Relaxed surfaces of Hf3ZrN2 (C2/m)

Miller indices refer to the conventional cell with roughly a = 11.9 Å, b = 3.3 Å, c = 11.3 Å, beta = 118.6°. A slab's termination, or an adsorbate's site, needn't be the most stable one. Unless it was free, the lattice is the bulk crystal's, which may come from another functional.

A (10-1) slab (12 Hf, 8 N and 4 Zr atoms), relaxed in RPBE:
24
Lattice="3.2749 0 0 0 11.8882 0 0 0 22.9405" pbc="T T F"
Hf 0 5.72 7.618
N 1.637 4.23 7.671
N 0 10.229 7.698
Hf 1.637 11.694 7.652
Hf 0 2.68 8.033
Zr 1.637 8.626 8.006
Zr 1.637 4.471 10.052
Hf 0 10.404 10.056
N 0 2.836 10.247
N 1.637 8.8 10.253
Hf 1.637 1.271 10.419
Hf 0 7.226 10.415
Hf 0 3.1 12.521
Hf 1.637 9.033 12.525
N 1.637 1.535 12.693
N 0 7.46 12.688
Hf 1.637 5.855 12.885
Zr 0 11.789 12.888
Hf 1.637 1.692 14.907
Zr 0 7.633 14.934
N 1.637 6.031 15.242
N 0 0.142 15.27
Hf 0 4.566 15.289
Hf 1.637 10.539 15.322

A (10-1) slab with H added as an adsorbate (1 H, 24 Hf, 16 N and 8 Zr atoms), relaxed in RPBE with the first 24 atoms held:
49
Lattice="6.5497 0 0 0 11.8882 0 0 0 22.9405" pbc="T T F"
N 1.637 4.23 6.421
N 4.912 4.23 6.421
Hf 0 5.72 6.368
Hf 3.275 5.72 6.368
N 0 10.229 6.448
N 3.275 10.229 6.448
Hf 1.637 11.694 6.402
Hf 4.912 11.694 6.402
Hf 0 2.68 6.783
Hf 3.275 2.68 6.783
Zr 1.637 8.626 6.756
Zr 4.912 8.626 6.756
Zr 1.637 4.471 8.802
Zr 4.912 4.471 8.802
Hf 0 10.404 8.806
Hf 3.275 10.404 8.806
N 0 2.836 8.997
N 3.275 2.836 8.997
N 1.637 8.8 9.003
N 4.912 8.8 9.003
Hf 1.637 1.271 9.169
Hf 4.912 1.271 9.169
Hf 0 7.226 9.165
Hf 3.275 7.226 9.165
Hf 0 3.1 11.271
Hf 3.275 3.1 11.271
Hf 1.637 9.032 11.275
Hf 4.912 9.029 11.275
N 4.912 1.535 11.442
N 0.001 7.455 11.438
N 3.273 7.455 11.437
N 1.638 1.527 11.463
Hf 1.637 5.848 11.636
Hf 4.912 5.85 11.637
Zr 3.276 11.783 11.632
Zr 6.548 11.783 11.632
Hf 4.913 1.687 13.641
Hf 1.638 1.727 13.657
Zr 3.275 7.626 13.68
Zr 6.549 7.626 13.681
N 0.007 0.144 14.005
N 3.269 0.144 14.005
Hf 0.007 4.559 14.04
Hf 3.268 4.559 14.04
N 1.637 6.047 13.988
N 4.912 6.022 13.985
Hf 1.638 10.544 14.07
Hf 4.913 10.535 14.069
H 1.638 3.435 14.861

A (10-1) slab with N added as an adsorbate (24 Hf, 17 N and 8 Zr atoms), relaxed in RPBE with the first 24 atoms held:
49
Lattice="6.5497 0 0 0 11.8882 0 0 0 22.9405" pbc="T T F"
N 1.637 4.23 6.421
N 4.912 4.23 6.421
Hf 0 5.72 6.368
Hf 3.275 5.72 6.368
N 0 10.229 6.448
N 3.275 10.229 6.448
Hf 1.637 11.694 6.402
Hf 4.912 11.694 6.402
Hf 0 2.68 6.783
Hf 3.275 2.68 6.783
Zr 1.637 8.626 6.756
Zr 4.912 8.626 6.756
Zr 1.637 4.471 8.802
Zr 4.912 4.471 8.802
Hf 0 10.404 8.806
Hf 3.275 10.404 8.806
N 0 2.836 8.997
N 3.275 2.836 8.997
N 1.637 8.8 9.003
N 4.912 8.8 9.003
Hf 1.637 1.271 9.169
Hf 4.912 1.271 9.169
Hf 0 7.226 9.165
Hf 3.275 7.226 9.165
Hf 0 3.107 11.266
Hf 3.275 3.102 11.266
Hf 1.633 9.019 11.27
Hf 4.916 9.019 11.27
N 1.641 1.524 11.449
N 4.91 1.524 11.449
N 3.275 7.456 11.432
N 0 7.459 11.452
Hf 1.628 5.855 11.63
Hf 4.921 5.855 11.63
Zr 0.001 11.79 11.621
Zr 3.275 11.781 11.662
Zr 3.274 7.62 13.636
Hf 1.649 1.701 13.653
Hf 4.902 1.701 13.653
Zr 0 7.698 13.788
N 0.001 0.23 13.944
N 3.276 0.213 14.042
Hf 3.274 4.563 14.036
Hf 6.549 4.568 14.028
N 1.636 6.017 13.974
N 4.912 6.018 13.975
Hf 1.56 10.52 14.166
Hf 4.991 10.521 14.165
N 0 9.387 14.948

A (10-1) slab with N added as an adsorbate (24 Hf, 17 N and 8 Zr atoms), relaxed in RPBE with the first 24 atoms held:
49
Lattice="6.5497 0 0 0 11.8882 0 0 0 22.9405" pbc="T T F"
N 1.637 4.23 6.421
N 4.912 4.23 6.421
Hf 0 5.72 6.368
Hf 3.275 5.72 6.368
N 0 10.229 6.448
N 3.275 10.229 6.448
Hf 1.637 11.694 6.402
Hf 4.912 11.694 6.402
Hf 0 2.68 6.783
Hf 3.275 2.68 6.783
Zr 1.637 8.626 6.756
Zr 4.912 8.626 6.756
Zr 1.637 4.471 8.802
Zr 4.912 4.471 8.802
Hf 0 10.404 8.806
Hf 3.275 10.404 8.806
N 0 2.836 8.997
N 3.275 2.836 8.997
N 1.637 8.8 9.003
N 4.912 8.8 9.003
Hf 1.637 1.271 9.169
Hf 4.912 1.271 9.169
Hf 0 7.226 9.165
Hf 3.275 7.226 9.165
Hf 0.003 3.081 11.265
Hf 3.271 3.082 11.265
Hf 1.637 9.041 11.271
Hf 4.912 9.035 11.268
N 4.912 1.532 11.44
N 3.277 7.445 11.444
N 6.548 7.445 11.444
N 1.637 1.541 11.458
Hf 1.637 5.857 11.616
Zr 0.009 11.787 11.634
Zr 3.266 11.787 11.634
Hf 4.912 5.848 11.653
Hf 4.912 1.671 13.613
Zr 3.284 7.638 13.676
Zr 6.541 7.639 13.676
Hf 1.637 1.744 13.758
N 1.637 6.123 13.903
N 3.279 0.123 14.01
N 6.546 0.123 14.01
N 4.912 6.089 14.006
Hf 0.075 4.541 14.132
Hf 3.2 4.541 14.132
Hf 1.638 10.535 14.061
Hf 4.912 10.525 14.07
N 1.637 3.411 14.922

A (112) slab (24 Hf, 16 N and 8 Zr atoms), relaxed in RPBE:
48
Lattice="6.1763 0 0 -2.6877 12.6207 0 0 0 22.919" pbc="T T F"
Hf 3.678 1.538 7.621
Zr 4.567 4.689 7.592
Hf -0.729 7.842 7.64
Hf 0.129 11.001 7.648
N 1.824 0.375 7.689
N 2.662 3.501 7.701
N 3.551 6.69 7.673
N -1.737 9.791 7.697
Hf 0.745 2.358 8.021
Hf 1.632 5.506 8.024
Hf 2.492 8.651 8.016
Zr 3.358 11.81 7.987
Hf 2.013 0.294 10.048
Hf 2.898 3.455 10.048
Zr 3.784 6.6 10.051
Hf -1.526 9.767 10.052
N 0.922 2.314 10.222
N 1.779 5.449 10.235
N 2.661 8.63 10.214
N 3.534 11.746 10.236
Zr 5.112 1.141 10.392
Hf -0.173 4.305 10.405
Hf 0.704 7.463 10.414
Hf 1.561 10.61 10.409
Hf 1.131 2.235 12.505
Hf 2.009 5.392 12.514
Zr 2.899 8.556 12.527
Hf -2.413 11.708 12.51
N 5.35 1.068 12.705
N 0.056 4.249 12.684
N 0.913 7.383 12.697
N 1.79 10.572 12.683
Zr 4.228 3.097 12.868
Hf -1.063 6.243 12.871
Hf -0.178 9.403 12.871
Hf 0.673 12.551 12.867
Hf 5.519 1.046 14.903
Hf 0.203 4.191 14.895
Hf 1.09 7.34 14.898
Zr 1.966 10.508 14.932
N 4.46 3.008 15.246
N -0.827 6.196 15.218
N 0.012 9.322 15.23
N 0.884 12.527 15.222
Hf 2.565 1.855 15.279
Zr 3.444 5.009 15.327
Hf 4.333 8.16 15.298
Hf -0.981 11.317 15.271

A (112) slab with H added as an adsorbate (1 H, 24 Hf, 16 N and 8 Zr atoms), relaxed in RPBE with the first 24 atoms held:
49
Lattice="6.1763 0 0 -2.6877 12.6207 0 0 0 22.919" pbc="T T F"
Zr 4.567 4.689 6.342
N 1.824 0.375 6.439
Hf 3.678 1.538 6.371
N 3.551 6.69 6.423
Hf -0.729 7.842 6.39
N -1.737 9.791 6.447
Hf 0.129 11.001 6.398
N 2.662 3.501 6.451
Zr 3.358 11.81 6.737
Hf 0.745 2.358 6.771
Hf 1.632 5.506 6.774
Hf 2.492 8.651 6.766
Hf 2.013 0.294 8.798
Hf 2.898 3.455 8.798
Zr 3.784 6.6 8.801
Hf -1.526 9.767 8.802
N 0.922 2.314 8.972
N 1.779 5.449 8.985
N 2.661 8.63 8.964
N 3.534 11.746 8.986
Zr 5.112 1.141 9.142
Hf -0.173 4.305 9.155
Hf 0.704 7.463 9.164
Hf 1.561 10.61 9.159
Hf 1.125 2.235 11.254
Hf 2.013 5.391 11.264
Zr 2.904 8.557 11.279
Hf -2.42 11.71 11.258
N 0.054 4.253 11.44
N 1.785 10.571 11.433
N 5.344 1.07 11.452
N 0.91 7.384 11.473
Zr 4.225 3.099 11.62
Hf -1.066 6.244 11.619
Hf -0.181 9.405 11.619
Hf 0.666 12.555 11.618
Hf 0.199 4.18 13.641
Hf 5.511 1.043 13.651
Hf 1.13 7.336 13.658
Zr 1.962 10.522 13.671
Hf 2.557 1.855 14.029
N 4.447 2.995 13.991
N -0.8 6.187 13.951
Hf 4.337 8.138 14.044
N 0.021 9.316 13.963
Hf -0.992 11.307 14.021
N 0.872 12.528 13.977
Zr 3.447 5.01 14.077
H 2.797 6.901 14.87

A (112) slab with H added as an adsorbate (1 H, 24 Hf, 16 N and 8 Zr atoms), relaxed in RPBE with the first 24 atoms held:
49
Lattice="6.1763 0 0 -2.6877 12.6207 0 0 0 22.919" pbc="T T F"
Zr 4.567 4.689 6.342
N 1.824 0.375 6.439
Hf 3.678 1.538 6.371
N 3.551 6.69 6.423
Hf -0.729 7.842 6.39
N -1.737 9.791 6.447
Hf 0.129 11.001 6.398
N 2.662 3.501 6.451
Zr 3.358 11.81 6.737
Hf 0.745 2.358 6.771
Hf 1.632 5.506 6.774
Hf 2.492 8.651 6.766
Hf 2.013 0.294 8.798
Hf 2.898 3.455 8.798
Zr 3.784 6.6 8.801
Hf -1.526 9.767 8.802
N 0.922 2.314 8.972
N 1.779 5.449 8.985
N 2.661 8.63 8.964
N 3.534 11.746 8.986
Zr 5.112 1.141 9.142
Hf -0.173 4.305 9.155
Hf 0.704 7.463 9.164
Hf 1.561 10.61 9.159
Hf 1.139 2.234 11.257
Hf 2.003 5.393 11.265
Zr 2.889 8.555 11.273
Hf -2.41 11.705 11.259
N 0.053 4.246 11.44
N 0.906 7.384 11.446
N 1.787 10.577 11.434
N 5.348 1.069 11.48
Zr 4.229 3.1 11.616
Hf -1.07 6.247 11.622
Hf -0.184 9.405 11.621
Hf 0.669 12.555 11.616
Hf 0.2 4.205 13.642
Hf 1.079 7.342 13.648
Hf 5.56 1.036 13.659
Zr 1.957 10.495 13.669
Hf 2.579 1.845 14.03
N 4.471 3.006 13.974
N -0.839 6.202 13.972
Hf 4.322 8.166 14.047
N -0.005 9.317 13.977
Hf -0.979 11.333 14.02
N 0.919 12.523 13.956
Zr 3.432 5.005 14.074
H 1.067 0.57 14.836

A (112) slab with N added as an adsorbate (24 Hf, 17 N and 8 Zr atoms), relaxed in RPBE with the first 24 atoms held:
49
Lattice="6.1763 0 0 -2.6877 12.6207 0 0 0 22.919" pbc="T T F"
Zr 4.567 4.689 6.342
N 1.824 0.375 6.439
Hf 3.678 1.538 6.371
N 3.551 6.69 6.423
Hf -0.729 7.842 6.39
N -1.737 9.791 6.447
Hf 0.129 11.001 6.398
N 2.662 3.501 6.451
Zr 3.358 11.81 6.737
Hf 0.745 2.358 6.771
Hf 1.632 5.506 6.774
Hf 2.492 8.651 6.766
Hf 2.013 0.294 8.798
Hf 2.898 3.455 8.798
Zr 3.784 6.6 8.801
Hf -1.526 9.767 8.802
N 0.922 2.314 8.972
N 1.779 5.449 8.985
N 2.661 8.63 8.964
N 3.534 11.746 8.986
Zr 5.112 1.141 9.142
Hf -0.173 4.305 9.155
Hf 0.704 7.463 9.164
Hf 1.561 10.61 9.159
Hf 1.125 2.238 11.246
Hf 1.998 5.387 11.253
Zr 2.889 8.551 11.273
Hf -2.411 11.714 11.266
N 0.048 4.253 11.427
N 5.348 1.066 11.455
N 0.901 7.386 11.453
N 1.794 10.574 11.457
Zr 4.222 3.106 11.618
Hf -1.074 6.231 11.624
Hf -0.166 9.404 11.612
Hf 0.683 12.561 11.634
Hf 5.53 1.085 13.641
Hf 0.203 4.184 13.639
Hf 1.075 7.304 13.627
Zr 2.031 10.505 13.769
N 0.078 9.302 13.892
Hf 2.568 1.838 14.028
N 4.454 3.019 14.001
N -0.81 6.173 13.974
N 0.904 12.547 13.957
Zr 3.46 5.035 14.073
Hf 4.324 8.257 14.144
Hf -1.029 11.246 14.119
N 3.652 10.056 14.925

A (112) slab with N added as an adsorbate (24 Hf, 17 N and 8 Zr atoms), relaxed in RPBE with the first 24 atoms held:
49
Lattice="6.1763 0 0 -2.6877 12.6207 0 0 0 22.919" pbc="T T F"
Zr 4.567 4.689 6.342
N 1.824 0.375 6.439
Hf 3.678 1.538 6.371
N 3.551 6.69 6.423
Hf -0.729 7.842 6.39
N -1.737 9.791 6.447
Hf 0.129 11.001 6.398
N 2.662 3.501 6.451
Zr 3.358 11.81 6.737
Hf 0.745 2.358 6.771
Hf 1.632 5.506 6.774
Hf 2.492 8.651 6.766
Hf 2.013 0.294 8.798
Hf 2.898 3.455 8.798
Zr 3.784 6.6 8.801
Hf -1.526 9.767 8.802
N 0.922 2.314 8.972
N 1.779 5.449 8.985
N 2.661 8.63 8.964
N 3.534 11.746 8.986
Zr 5.112 1.141 9.142
Hf -0.173 4.305 9.155
Hf 0.704 7.463 9.164
Hf 1.561 10.61 9.159
Hf 1.139 2.242 11.259
Hf 2.003 5.396 11.256
Zr 2.884 8.55 11.262
Hf -2.419 11.706 11.258
N 0.054 4.246 11.435
N 0.901 7.387 11.438
N 1.781 10.574 11.435
N 5.366 1.068 11.482
Zr 4.237 3.107 11.636
Hf -1.071 6.25 11.619
Hf -0.191 9.389 11.625
Hf 0.692 12.556 11.61
Hf 0.216 4.234 13.63
Hf 1.084 7.333 13.642
Zr 1.947 10.468 13.647
Hf 5.569 1.048 13.741
N 0.949 12.501 13.891
N 4.479 3.035 13.992
N -0.839 6.206 13.972
Hf 4.343 8.181 14.048
N 0.021 9.3 13.986
Hf 2.509 1.779 14.128
Zr 3.445 4.987 14.077
Hf -0.999 11.419 14.118
N 1.005 0.584 14.91
